Relaxed structures: P63/mmc C(0001) on I4/mmm Sr4P2O(101)

8 cells of C(0001) on 1 of Sr4P2O(101), with [11-20] along [010]; the film is strained by −2.1% and −2.4% in the plane and −0.1% along its normal. The learned potential PET-MAD placed the film on the substrate, for up to three pairs of terminations. DFT then relaxed up to 6 Å on each side of the interface, with the rest of the substrate held and the rest of the film rigid, and the same atoms of each slab alone.

The strained slab of P63/mmc C(0001) alone (C64), relaxed in r2SCAN+rVV10:
64
Lattice="4.796 0 0 -2.398 8.3265 0 0 0 24" pbc="T T F"
C -0.022 0.511 7.067
C 2.375 0.51 7.068
C 1.175 1.203 7.068
C 3.572 1.201 7.068
C 1.181 2.593 7.067
C 3.578 2.592 7.067
C -0.021 3.281 7.068
C 2.378 3.284 7.067
C -0.022 4.672 7.069
C 2.379 4.675 7.069
C -1.221 5.367 7.069
C 1.175 5.362 7.068
C -1.22 6.758 7.069
C 1.178 6.753 7.069
C -0.022 7.446 7.069
C 2.374 7.447 7.069
C 1.057 1.3 10.414
C 3.455 1.298 10.414
C -0.144 1.99 10.413
C 2.255 1.991 10.414
C -0.144 3.379 10.414
C 2.254 3.381 10.414
C 1.053 4.071 10.414
C 3.452 4.071 10.414
C -1.346 5.461 10.414
C 1.053 5.461 10.414
C -0.148 6.151 10.414
C 2.25 6.153 10.414
C -0.145 7.541 10.414
C 2.254 7.543 10.414
C -1.344 8.236 10.414
C 1.053 8.235 10.414
C -0.025 0.521 13.74
C 2.373 0.521 13.74
C 1.174 1.215 13.74
C 3.572 1.215 13.74
C 1.174 2.603 13.74
C 3.572 2.603 13.74
C -0.025 3.297 13.74
C 2.373 3.297 13.74
C -0.025 4.684 13.74
C 2.373 4.684 13.74
C -1.224 5.378 13.74
C 1.174 5.378 13.74
C -1.224 6.766 13.74
C 1.174 6.766 13.74
C -0.025 7.46 13.74
C 2.373 7.46 13.74
C 1.159 1.224 17.268
C 3.557 1.224 17.268
C -0.04 1.918 17.267
C 2.358 1.918 17.267
C -0.04 3.305 17.268
C 2.358 3.305 17.268
C 1.159 4 17.267
C 3.557 4 17.267
C -1.239 5.387 17.268
C 1.159 5.387 17.268
C -0.04 6.081 17.267
C 2.358 6.081 17.267
C -0.04 7.469 17.268
C 2.358 7.469 17.268
C -1.239 8.163 17.267
C 1.159 8.163 17.267

The interface (C64O5P10Sr20), relaxed in r2SCAN+rVV10:
99
Lattice="4.796 0 0 -2.398 8.3265 0 0 0 48" pbc="T T F"
Sr 2.384 1.209 6.556
P 2.399 3.919 7.242
Sr 0.002 5.806 7.185
P 2.385 8.236 8.002
Sr -0.004 2.813 9.15
O -0.002 5.59 9.674
Sr 2.397 5.558 9.736
Sr -0.002 8.115 10.496
P 2.398 2.771 11.418
Sr 0 4.834 12.039
P 2.398 6.898 12.659
Sr 0 1.471 13.532
O 0 4.144 14.335
Sr 2.398 4.144 14.335
Sr 0 6.816 15.139
P 2.398 1.39 16.011
Sr 0 3.453 16.632
P 2.398 5.516 17.252
Sr 0 0.09 18.124
O 0 2.762 18.928
Sr 2.398 2.762 18.928
Sr 0 5.435 19.732
P 2.398 0.008 20.604
Sr 0 2.072 21.224
P 2.398 4.135 21.845
Sr 2.398 7.035 22.717
O 0 1.304 23.506
Sr 2.398 1.318 23.535
Sr 0.001 4.034 24.266
P -0.002 6.956 25.2
Sr 0.001 0.9 25.951
P 2.398 2.836 26.226
Sr 2.396 5.838 26.946
O 2.397 7.971 27.988
Sr 2.4 0.314 28.315
C 0.033 2.121 31.034
C 2.431 2.123 31.036
C 0.033 3.508 30.98
C 2.431 3.51 30.984
C -1.167 4.204 30.976
C 1.233 4.204 30.979
C -1.167 5.591 31.024
C 1.233 5.592 31.023
C 1.228 0.041 31.146
C 3.632 0.039 31.144
C 1.231 1.429 31.08
C 3.631 1.428 31.081
C 0.032 6.284 31.064
C 2.431 6.287 31.077
C 0.032 7.671 31.142
C 2.43 7.671 31.147
C -0.06 0.677 34.395
C 2.338 0.678 34.395
C 1.137 1.367 34.384
C 3.535 1.367 34.385
C 1.136 2.756 34.368
C 3.534 2.756 34.368
C 2.335 3.45 34.361
C -0.064 3.451 34.362
C -0.059 4.841 34.369
C 2.339 4.839 34.369
C -1.259 5.531 34.375
C 1.139 5.532 34.375
C -1.259 6.921 34.397
C 1.138 6.922 34.396
C -0.062 7.615 34.4
C 2.337 7.614 34.4
C 0.022 0.576 37.704
C 2.42 0.576 37.704
C 0.023 1.963 37.704
C 2.421 1.963 37.704
C 1.221 2.657 37.704
C 3.619 2.657 37.704
C 1.222 4.045 37.704
C 3.62 4.045 37.704
C 0.022 4.739 37.704
C 2.42 4.739 37.704
C 0.023 6.126 37.704
C 2.421 6.126 37.704
C -1.177 6.821 37.704
C 1.221 6.821 37.704
C -1.176 8.208 37.704
C 1.222 8.208 37.704
C 1.206 1.26 41.232
C 3.604 1.26 41.232
C 0.007 1.954 41.232
C 2.405 1.954 41.232
C 0.007 3.342 41.232
C 2.405 3.342 41.232
C 1.206 4.036 41.232
C 3.604 4.036 41.232
C -1.192 5.423 41.232
C 1.206 5.423 41.232
C 0.007 6.117 41.232
C 2.405 6.117 41.232
C 0.007 7.505 41.232
C 2.405 7.505 41.232
C -1.192 8.199 41.232
C 1.206 8.199 41.232
